Relaxed crystal structures

Sr4Bi2O (I4/mmm), no spin, relaxed in r2SCAN:
{"group": "I4/mmm", "cell": {"a": 5.025, "c": 17.548}, "sites": [["Sr", "4c", 0, 0.5, 0], ["Sr", "4e", 0, 0, 0.333], ["Bi", "4e", 0, 0, 0.1389], ["O", "2b", 0, 0, 0.5]]}

SrYbSb (I4/mmm), relaxed in r2SCAN:
{"group": "I4/mmm", "cell": {"a": 4.826, "c": 17.271}, "sites": [["Yb", "4c", 0, 0.5, 0], ["Sr", "4e", 0, 0, 0.3262], ["Sb", "4e", 0, 0, 0.1291]]}

SrCaSb (I4/mmm), no spin, relaxed in r2SCAN:
{"group": "I4/mmm", "cell": {"a": 4.892, "c": 17.343}, "sites": [["Ca", "4c", 0, 0.5, 0], ["Sr", "4e", 0, 0, 0.3257], ["Sb", "4e", 0, 0, 0.1307]]}

SrMgBi (I4/mmm), no spin, relaxed in r2SCAN:
{"group": "I4/mmm", "cell": {"a": 4.691, "c": 17.085}, "sites": [["Mg", "4c", 0, 0.5, 0], ["Sr", "4e", 0, 0, 0.3338], ["Bi", "4e", 0, 0, 0.1274]]}

Sr3Ca5Bi4 (P4mm), relaxed in r2SCAN:
{"group": "P4mm", "cell": {"a": 4.937, "c": 17.436}, "sites": [["Ca", "2c", 0.5, 0, 0], ["Ca", "2c", 0.5, 0, 0.4935], ["Bi", "1a", 0, 0, 0.1296], ["Ca", "1b", 0.5, 0.5, 0.1689], ["Sr", "1a", 0, 0, 0.3201], ["Bi", "1b", 0.5, 0.5, 0.3599], ["Bi", "1b", 0.5, 0.5, 0.6264], ["Sr", "1a", 0, 0, 0.6685], ["Sr", "1b", 0.5, 0.5, 0.8234], ["Bi", "1a", 0, 0, 0.8661]]}

SrYPb (I4/mmm), no spin, relaxed in r2SCAN:
{"group": "I4/mmm", "cell": {"a": 4.888, "c": 17.608}, "sites": [["Y", "4c", 0, 0.5, 0], ["Sr", "4e", 0, 0, 0.3242], ["Pb", "4e", 0, 0, 0.1247]]}

Sr3CaBi2 (Immm), relaxed in r2SCAN:
{"group": "Immm", "cell": {"a": 5.042, "b": 5.07, "c": 17.826}, "sites": [["Ca", "2b", 0, 0.5, 0.5], ["Sr", "2d", 0.5, 0, 0.5], ["Sr", "4i", 0, 0, 0.3249], ["Bi", "4i", 0, 0, 0.1337]]}
